Relaxed surfaces of Lu2S3 (Fddd)

Miller indices refer to the conventional cell with roughly a = 7.7 Å, b = 10.8 Å, c = 23.0 Å. A slab's termination, or an adsorbate's site, needn't be the most stable one. Unless it was free, the lattice is the bulk crystal's, which may come from another functional.

A (010) slab with O added as an adsorbate (16 Lu, 1 O and 24 S atoms), relaxed in r2SCAN with the first 20 atoms held:
41
Lattice="7.7333 0 0 -3.8666 11.4916 0 0 0 23.463" pbc="T T F"
S 6.589 1.093 6.089
S -0.789 4.652 6.089
S -0.799 8.624 6.406
S 2.733 8.614 6.406
S 3.02 1.094 6.46
S 2.78 4.652 6.46
Lu 0.917 6.686 6.487
Lu 1.017 10.551 6.487
Lu 0.853 2.72 6.628
Lu 4.947 3.025 6.628
Lu -0.986 8.545 9
Lu 2.92 8.692 9
Lu 2.921 0.924 9.138
Lu 2.879 4.822 9.138
S 1.029 6.752 9.067
S 0.904 10.486 9.067
S 1.051 2.854 9.198
S 4.749 2.892 9.198
S 4.754 6.756 9.175
S -2.821 10.481 9.175
S -1.073 8.607 11.749
S 2.831 1.021 11.788
S 2.974 4.726 11.79
Lu 4.785 6.676 11.829
S 2.974 8.63 11.775
Lu -2.927 10.582 11.803
S 6.856 1.035 11.918
S -1.035 4.765 11.935
Lu 4.829 2.799 11.99
Lu 0.981 2.957 11.975
Lu -1.012 8.65 14.292
S 0.878 10.604 14.256
Lu 2.736 8.67 14.402
S -2.913 10.457 14.444
Lu 6.751 0.927 14.539
Lu -0.912 4.823 14.51
S 4.837 6.827 14.508
S 0.812 2.902 14.58
S 5.032 2.89 14.598
S 0.766 6.965 15.027
O 2.054 10.477 15.503

A (010) slab with O added as an adsorbate (16 Lu, 1 O and 24 S atoms), relaxed in r2SCAN with the first 20 atoms held:
41
Lattice="7.7333 0 0 -3.8666 11.4916 0 0 0 23.463" pbc="T T F"
S 6.589 1.093 6.089
S -0.789 4.652 6.089
S -0.799 8.624 6.406
S 2.733 8.614 6.406
S 3.02 1.094 6.46
S 2.78 4.652 6.46
Lu 0.917 6.686 6.487
Lu 1.017 10.551 6.487
Lu 0.853 2.72 6.628
Lu 4.947 3.025 6.628
Lu -0.986 8.545 9
Lu 2.92 8.692 9
Lu 2.921 0.924 9.138
Lu 2.879 4.822 9.138
S 1.029 6.752 9.067
S 0.904 10.486 9.067
S 1.051 2.854 9.198
S 4.749 2.892 9.198
S 4.754 6.756 9.175
S -2.821 10.481 9.175
S 2.812 1.015 11.793
S 2.982 4.738 11.8
Lu 4.869 6.709 11.796
S -1.028 8.64 11.758
S 2.982 8.595 11.762
Lu -2.91 10.545 11.83
S 6.824 0.992 11.894
Lu 4.809 2.795 11.964
Lu 0.98 2.941 11.977
S -1.053 4.732 11.978
O 4.934 7.119 13.922
Lu 2.88 8.344 14.367
Lu -0.881 8.651 14.381
Lu 6.671 0.851 14.465
S -3.012 10.359 14.495
S 0.756 2.801 14.598
S 4.964 2.821 14.571
Lu -0.93 4.711 14.563
S 0.82 6.718 14.704
S 1.17 10.246 14.885
S 5.059 6.895 15.622

A (010) slab with O added as an adsorbate (16 Lu, 1 O and 24 S atoms), relaxed in r2SCAN with the first 20 atoms held:
41
Lattice="7.7333 0 0 -3.8666 11.4916 0 0 0 23.463" pbc="T T F"
S 6.589 1.093 6.089
S -0.789 4.652 6.089
S -0.799 8.624 6.406
S 2.733 8.614 6.406
S 3.02 1.094 6.46
S 2.78 4.652 6.46
Lu 0.917 6.686 6.487
Lu 1.017 10.551 6.487
Lu 0.853 2.72 6.628
Lu 4.947 3.025 6.628
Lu -0.986 8.545 9
Lu 2.92 8.692 9
Lu 2.921 0.924 9.138
Lu 2.879 4.822 9.138
S 1.029 6.752 9.067
S 0.904 10.486 9.067
S 1.051 2.854 9.198
S 4.749 2.892 9.198
S 4.754 6.756 9.175
S -2.821 10.481 9.175
S 2.819 1.015 11.795
S 2.972 4.732 11.795
Lu 4.846 6.672 11.814
S -1.054 8.631 11.764
S 2.968 8.6 11.752
Lu -2.925 10.561 11.837
Lu 0.98 2.956 11.931
S -1.039 4.748 11.902
S 6.871 1.032 11.973
Lu 4.828 2.792 11.984
Lu 2.761 8.441 14.324
Lu -0.881 8.745 14.341
Lu -0.98 4.864 14.493
S 4.916 6.824 14.501
S -3.04 10.325 14.477
Lu 6.656 0.831 14.587
S 5.045 2.883 14.556
S 1.059 3.181 14.631
S 0.777 6.809 14.812
S 1.104 10.313 15.002
O 0.388 1.942 15.504

A (010) slab with O added as an adsorbate (16 Lu, 1 O and 24 S atoms), relaxed in r2SCAN with the first 20 atoms held:
41
Lattice="7.7333 0 0 -3.8666 11.4916 0 0 0 23.463" pbc="T T F"
S 6.589 1.093 6.089
S -0.789 4.652 6.089
S -0.799 8.624 6.406
S 2.733 8.614 6.406
S 3.02 1.094 6.46
S 2.78 4.652 6.46
Lu 0.917 6.686 6.487
Lu 1.017 10.551 6.487
Lu 0.853 2.72 6.628
Lu 4.947 3.025 6.628
Lu -0.986 8.545 9
Lu 2.92 8.692 9
Lu 2.921 0.924 9.138
Lu 2.879 4.822 9.138
S 1.029 6.752 9.067
S 0.904 10.486 9.067
S 1.051 2.854 9.198
S 4.749 2.892 9.198
S 4.754 6.756 9.175
S -2.821 10.481 9.175
S 2.799 1.032 11.797
S 2.969 4.731 11.791
Lu 4.866 6.662 11.836
S -1.043 8.64 11.758
S 2.997 8.597 11.78
Lu -2.922 10.571 11.831
S 6.834 1.002 11.921
Lu 0.938 2.959 11.924
S -1.033 4.742 11.892
Lu 4.815 2.794 11.952
O 0.516 2.984 14.03
Lu -0.801 8.769 14.321
Lu 2.843 8.471 14.353
Lu 6.743 0.986 14.546
S 4.971 2.878 14.52
Lu -0.87 4.739 14.52
S 5.015 6.836 14.517
S -2.967 10.423 14.5
S 0.844 6.818 14.817
S 1.205 10.41 14.899
S 0.577 2.82 15.741

A (010) slab with S added as an adsorbate (16 Lu and 25 S atoms), relaxed in r2SCAN with the first 20 atoms held:
41
Lattice="7.7333 0 0 -3.8666 11.4916 0 0 0 23.463" pbc="T T F"
S 6.589 1.093 6.089
S -0.789 4.652 6.089
S -0.799 8.624 6.406
S 2.733 8.614 6.406
S 3.02 1.094 6.46
S 2.78 4.652 6.46
Lu 0.917 6.686 6.487
Lu 1.017 10.551 6.487
Lu 0.853 2.72 6.628
Lu 4.947 3.025 6.628
Lu -0.986 8.545 9
Lu 2.92 8.692 9
Lu 2.921 0.924 9.138
Lu 2.879 4.822 9.138
S 1.029 6.752 9.067
S 0.904 10.486 9.067
S 1.051 2.854 9.198
S 4.749 2.892 9.198
S 4.754 6.756 9.175
S -2.821 10.481 9.175
S 2.824 1.023 11.783
S 2.98 4.73 11.788
Lu 4.801 6.676 11.821
S -1.072 8.616 11.755
S 2.977 8.614 11.787
Lu -2.944 10.582 11.813
S 6.859 1.043 11.933
S -1.033 4.762 11.917
Lu 4.83 2.795 11.986
Lu 0.985 2.962 11.959
S 0.984 10.551 14.164
Lu -0.984 8.684 14.3
Lu 2.777 8.568 14.429
Lu -0.908 4.829 14.491
S 4.873 6.823 14.506
S -2.953 10.437 14.461
Lu 6.796 0.993 14.573
S 0.841 2.93 14.574
S 5.033 2.9 14.591
S 0.759 6.925 14.971
S 1.751 10.478 16.126

A (010) slab with S added as an adsorbate (16 Lu and 25 S atoms), relaxed in r2SCAN with the first 20 atoms held:
41
Lattice="7.7333 0 0 -3.8666 11.4916 0 0 0 23.463" pbc="T T F"
S 6.589 1.093 6.089
S -0.789 4.652 6.089
S -0.799 8.624 6.406
S 2.733 8.614 6.406
S 3.02 1.094 6.46
S 2.78 4.652 6.46
Lu 0.917 6.686 6.487
Lu 1.017 10.551 6.487
Lu 0.853 2.72 6.628
Lu 4.947 3.025 6.628
Lu -0.986 8.545 9
Lu 2.92 8.692 9
Lu 2.921 0.924 9.138
Lu 2.879 4.822 9.138
S 1.029 6.752 9.067
S 0.904 10.486 9.067
S 1.051 2.854 9.198
S 4.749 2.892 9.198
S 4.754 6.756 9.175
S -2.821 10.481 9.175
S 2.824 1.017 11.776
S 2.996 4.716 11.778
Lu 4.856 6.662 11.849
S -1.063 8.643 11.782
S 2.981 8.599 11.774
Lu -2.935 10.577 11.842
Lu 4.859 2.785 11.868
Lu 0.964 2.954 11.944
S 6.811 1.006 11.966
S -1.055 4.725 11.975
Lu 2.765 8.466 14.347
Lu -0.875 8.767 14.359
S 4.674 2.815 14.526
S 0.85 2.869 14.474
S 4.931 6.829 14.524
S -3.046 10.407 14.528
Lu 6.724 0.973 14.611
Lu -0.913 4.772 14.624
S 0.761 6.826 14.9
S 1.126 10.397 14.883
S 5.751 2.92 16.3

A (010) slab (16 Lu and 24 S atoms), relaxed in r2SCAN with the first 20 atoms held:
40
Lattice="7.7333 0 0 -3.8666 11.4916 0 0 0 23.463" pbc="T T F"
S 6.589 1.093 6.089
S -0.789 4.652 6.089
S -0.799 8.624 6.406
S 2.733 8.614 6.406
S 3.02 1.094 6.46
S 2.78 4.652 6.46
Lu 0.917 6.686 6.487
Lu 1.017 10.551 6.487
Lu 0.853 2.72 6.628
Lu 4.947 3.025 6.628
Lu -0.986 8.545 9
Lu 2.92 8.692 9
Lu 2.921 0.924 9.138
Lu 2.879 4.822 9.138
S 1.029 6.752 9.067
S 0.904 10.486 9.067
S 1.051 2.854 9.198
S 4.749 2.892 9.198
S 4.754 6.756 9.175
S -2.821 10.481 9.175
S 2.823 1.007 11.788
S 2.981 4.731 11.788
Lu 4.857 6.665 11.825
S -1.049 8.634 11.767
S 2.987 8.596 11.766
Lu -2.918 10.563 11.826
S 6.832 1.001 11.895
S -1.026 4.735 11.896
Lu 4.816 2.795 11.961
Lu 0.989 2.942 11.964
Lu 2.787 8.46 14.335
Lu -0.852 8.764 14.338
Lu 6.718 0.934 14.475
Lu -0.915 4.799 14.477
S 4.955 6.833 14.503
S -3.019 10.391 14.505
S 0.801 2.861 14.558
S 5.003 2.872 14.556
S 0.791 6.832 14.878
S 1.145 10.392 14.874
